Relaxed structures from a DFT study of the etch step (*Si)3Si• + CH3F(g) → (*Si)3SiF + CH3(g) (the dangling bond taking F from CH3F) on Si(111), with one F on each top Si atom

They can include metastable forms and reference structures, such as a clean host or a free molecule. Learned potentials proposed many of the starting structures, and made any amorphous part.

A slab (CF9H12Si54), relaxed in r2SCAN+rVV10 with the first 27 atoms held:
76
Lattice="11.531 0 0 -5.7655 9.9861 0 0 0 27.5" pbc="T T F"
H 1.922 1.11 6
H 5.765 1.11 6
H 9.609 1.11 6
H 0 4.438 6
H 3.844 4.438 6
H 7.687 4.438 6
H -1.922 7.767 6
H 1.922 7.767 6
H 5.766 7.767 6
Si 1.922 1.11 7.495
Si 5.765 1.11 7.495
Si 9.609 1.11 7.495
Si 0 4.438 7.495
Si 3.844 4.438 7.495
Si 7.687 4.438 7.495
Si -1.922 7.767 7.495
Si 1.922 7.767 7.495
Si 5.766 7.767 7.495
Si 0 0 8.28
Si 3.844 0 8.28
Si 7.687 0 8.28
Si -1.922 3.329 8.28
Si 1.922 3.329 8.28
Si 5.766 3.329 8.28
Si -3.844 6.657 8.28
Si 0 6.657 8.28
Si 3.844 6.657 8.28
Si 0.003 0.001 10.627
Si -1.919 3.331 10.628
Si 1.925 3.323 10.63
Si 5.762 3.33 10.632
Si -3.834 6.672 10.625
Si -0.002 6.657 10.623
Si 3.848 6.658 10.63
Si -1.925 9.966 10.623
Si 1.921 9.984 10.628
Si 0.006 2.215 11.401
Si 3.852 2.204 11.387
Si 7.691 2.218 11.396
Si -1.918 5.545 11.406
Si 1.927 5.543 11.388
Si 5.776 5.546 11.393
Si -3.838 8.875 11.401
Si 0.007 8.871 11.408
Si 3.852 8.876 11.393
Si 3.857 2.158 13.734
Si 7.706 2.21 13.748
Si 1.902 5.557 13.743
Si 5.812 5.566 13.744
Si 3.86 8.878 13.745
Si 0.014 2.209 13.756
Si -1.909 5.542 13.764
Si -3.825 8.874 13.757
Si 0.014 8.868 13.767
Si 3.866 4.416 14.149
Si 1.929 1.096 14.519
Si 5.797 1.099 14.515
Si 9.626 1.103 14.515
Si 0.011 4.421 14.519
Si 7.708 4.421 14.509
Si -1.908 7.759 14.521
Si 1.949 7.766 14.507
Si 5.785 7.778 14.504
F 1.947 1.114 16.127
F 5.788 1.132 16.123
F 9.62 1.095 16.123
F 0.039 4.425 16.129
F 7.65 4.428 16.123
F 1.994 7.731 16.122
F -1.916 7.757 16.129
F 5.77 7.76 16.119
F 3.89 4.184 16.272
H 3.697 6.103 16.975
H 5.333 5.351 17.139
C 4.261 5.211 17.231
H 3.973 4.803 18.194

A slab (CF9H12Si54, net moment 1 μB), relaxed in r2SCAN+rVV10 with the first 27 atoms held:
76
Lattice="11.531 0 0 -5.7655 9.9861 0 0 0 27.5" pbc="T T F"
H 1.922 1.11 6
H 5.765 1.11 6
H 9.609 1.11 6
H 0 4.438 6
H 3.844 4.438 6
H 7.687 4.438 6
H -1.922 7.767 6
H 1.922 7.767 6
H 5.766 7.767 6
Si 1.922 1.11 7.495
Si 5.765 1.11 7.495
Si 9.609 1.11 7.495
Si 0 4.438 7.495
Si 3.844 4.438 7.495
Si 7.687 4.438 7.495
Si -1.922 7.767 7.495
Si 1.922 7.767 7.495
Si 5.766 7.767 7.495
Si 0 0 8.28
Si 3.844 0 8.28
Si 7.687 0 8.28
Si -1.922 3.329 8.28
Si 1.922 3.329 8.28
Si 5.766 3.329 8.28
Si -3.844 6.657 8.28
Si 0 6.657 8.28
Si 3.844 6.657 8.28
Si 7.691 -0.001 10.63
Si 11.528 0 10.629
Si -1.921 3.329 10.629
Si 1.924 3.335 10.633
Si 5.764 3.334 10.633
Si -3.843 6.656 10.624
Si 0.001 6.656 10.626
Si 3.843 6.654 10.636
Si -1.919 9.985 10.616
Si 0.003 2.22 11.412
Si 3.844 2.211 11.404
Si 7.687 2.22 11.412
Si -1.921 5.548 11.413
Si 1.917 5.553 11.433
Si 5.771 5.554 11.428
Si -3.839 8.877 11.394
Si -0.001 8.876 11.403
Si 3.845 8.873 11.426
Si -3.839 8.876 13.741
Si 0.002 2.217 13.767
Si 3.844 2.216 13.755
Si 7.687 2.218 13.768
Si -1.922 5.545 13.77
Si 1.93 5.546 13.798
Si 5.754 5.546 13.791
Si 0.001 8.875 13.755
Si 3.844 8.872 13.789
Si 1.927 1.104 14.514
Si 5.762 1.108 14.516
Si 9.611 1.11 14.529
Si 0.001 4.434 14.533
Si 3.843 4.419 14.484
Si 7.682 4.438 14.527
Si -1.922 7.769 14.514
Si 1.914 7.771 14.544
Si 5.781 7.774 14.531
F 1.932 1.097 16.12
F 5.758 1.119 16.124
F 9.611 1.123 16.134
F -0.014 4.421 16.139
F 7.675 4.434 16.137
F -1.933 7.777 16.119
F 1.851 7.833 16.144
F 5.875 7.848 16.133
F 3.897 5.979 16.851
H 5.096 4.528 17.614
C 4.72 5.514 17.89
H 5.54 6.219 18.009
H 4.115 5.456 18.792

A slab (CF9H12Si54, net moment 1 μB), relaxed in r2SCAN+rVV10 with the first 27 atoms held:
76
Lattice="11.531 0 0 -5.7655 9.9861 0 0 0 27.5" pbc="T T F"
H 1.922 1.11 6
H 5.765 1.11 6
H 9.609 1.11 6
H 0 4.438 6
H 3.844 4.438 6
H 7.687 4.438 6
H -1.922 7.767 6
H 1.922 7.767 6
H 5.766 7.767 6
Si 1.922 1.11 7.495
Si 5.765 1.11 7.495
Si 9.609 1.11 7.495
Si 0 4.438 7.495
Si 3.844 4.438 7.495
Si 7.687 4.438 7.495
Si -1.922 7.767 7.495
Si 1.922 7.767 7.495
Si 5.766 7.767 7.495
Si 0 0 8.28
Si 3.844 0 8.28
Si 7.687 0 8.28
Si -1.922 3.329 8.28
Si 1.922 3.329 8.28
Si 5.766 3.329 8.28
Si -3.844 6.657 8.28
Si 0 6.657 8.28
Si 3.844 6.657 8.28
Si 3.844 0.001 10.614
Si 7.692 -0.001 10.629
Si 11.527 -0.001 10.63
Si -1.921 3.328 10.629
Si 1.923 3.336 10.634
Si 5.765 3.336 10.634
Si 0 6.656 10.625
Si 3.844 6.653 10.637
Si 7.687 6.655 10.625
Si 0.002 2.219 11.413
Si 3.844 2.213 11.403
Si 7.687 2.219 11.412
Si -1.921 5.548 11.411
Si 1.917 5.556 11.435
Si 5.772 5.555 11.436
Si -3.839 8.877 11.391
Si -0.003 8.878 11.39
Si 3.845 8.871 11.428
Si -3.838 8.874 13.737
Si -0.003 8.874 13.736
Si 0.001 2.216 13.77
Si 3.844 2.209 13.756
Si 7.688 2.216 13.769
Si -1.921 5.544 13.768
Si 1.93 5.546 13.803
Si 5.759 5.546 13.803
Si 3.845 8.866 13.793
Si 1.925 1.099 14.514
Si 5.764 1.101 14.512
Si 9.61 1.106 14.528
Si 0.001 4.434 14.532
Si 3.844 4.413 14.473
Si 7.69 4.433 14.533
Si -1.919 7.768 14.508
Si 1.903 7.777 14.539
Si 5.787 7.777 14.538
F 1.928 1.09 16.12
F 5.758 1.094 16.118
F 9.61 1.109 16.136
F -0.011 4.426 16.139
F 7.705 4.424 16.139
F -1.915 7.781 16.114
F 1.785 7.882 16.138
F 5.901 7.879 16.138
F 3.832 6.172 16.707
H 3.892 7.829 17.873
C 3.805 6.751 17.99
H 2.856 6.486 18.453
H 4.647 6.352 18.551

A slab (CF9H12Si54, net moment 1 μB), relaxed in r2SCAN+rVV10 with the first 27 atoms held:
76
Lattice="11.531 0 0 -5.7655 9.9861 0 0 0 27.5" pbc="T T F"
H 1.922 1.11 6
H 5.765 1.11 6
H 9.609 1.11 6
H 0 4.438 6
H 3.844 4.438 6
H 7.687 4.438 6
H -1.922 7.767 6
H 1.922 7.767 6
H 5.766 7.767 6
Si 1.922 1.11 7.495
Si 5.765 1.11 7.495
Si 9.609 1.11 7.495
Si 0 4.438 7.495
Si 3.844 4.438 7.495
Si 7.687 4.438 7.495
Si -1.922 7.767 7.495
Si 1.922 7.767 7.495
Si 5.766 7.767 7.495
Si 0 0 8.28
Si 3.844 0 8.28
Si 7.687 0 8.28
Si -1.922 3.329 8.28
Si 1.922 3.329 8.28
Si 5.766 3.329 8.28
Si -3.844 6.657 8.28
Si 0 6.657 8.28
Si 3.844 6.657 8.28
Si 0 0 10.629
Si -1.92 3.329 10.628
Si 1.925 3.332 10.633
Si 5.762 3.329 10.631
Si -3.841 6.659 10.624
Si 0 6.659 10.626
Si 3.843 6.654 10.632
Si -1.922 9.985 10.625
Si 1.923 9.985 10.629
Si 0.003 2.219 11.414
Si 3.844 2.212 11.417
Si 7.688 2.22 11.408
Si -1.92 5.549 11.41
Si 1.916 5.552 11.422
Si 5.773 5.551 11.411
Si -3.842 8.876 11.411
Si -0.001 8.877 11.414
Si 3.845 8.874 11.414
Si 0.002 2.219 13.771
Si 3.843 2.225 13.774
Si 7.69 2.218 13.764
Si -1.919 5.548 13.766
Si 1.927 5.546 13.781
Si 5.761 5.542 13.767
Si -3.844 8.876 13.767
Si 0.001 8.878 13.772
Si 3.845 8.875 13.771
Si 1.924 1.109 14.529
Si 5.766 1.116 14.525
Si 9.611 1.109 14.525
Si 0.003 4.437 14.532
Si 3.846 4.438 14.472
Si 7.687 4.438 14.518
Si -1.921 7.766 14.524
Si 1.924 7.767 14.533
Si 5.767 7.759 14.525
F 1.921 1.1 16.134
F 5.775 1.134 16.133
F 9.605 1.112 16.13
F -0.014 4.433 16.137
F 7.682 4.432 16.128
F 5.768 7.745 16.133
F -1.926 7.763 16.13
F 1.924 7.783 16.137
F 3.646 4.454 17.308
H 5.386 3.481 17.686
H 5.444 5.271 17.777
C 4.861 4.38 18.007
H 4.628 4.332 19.069
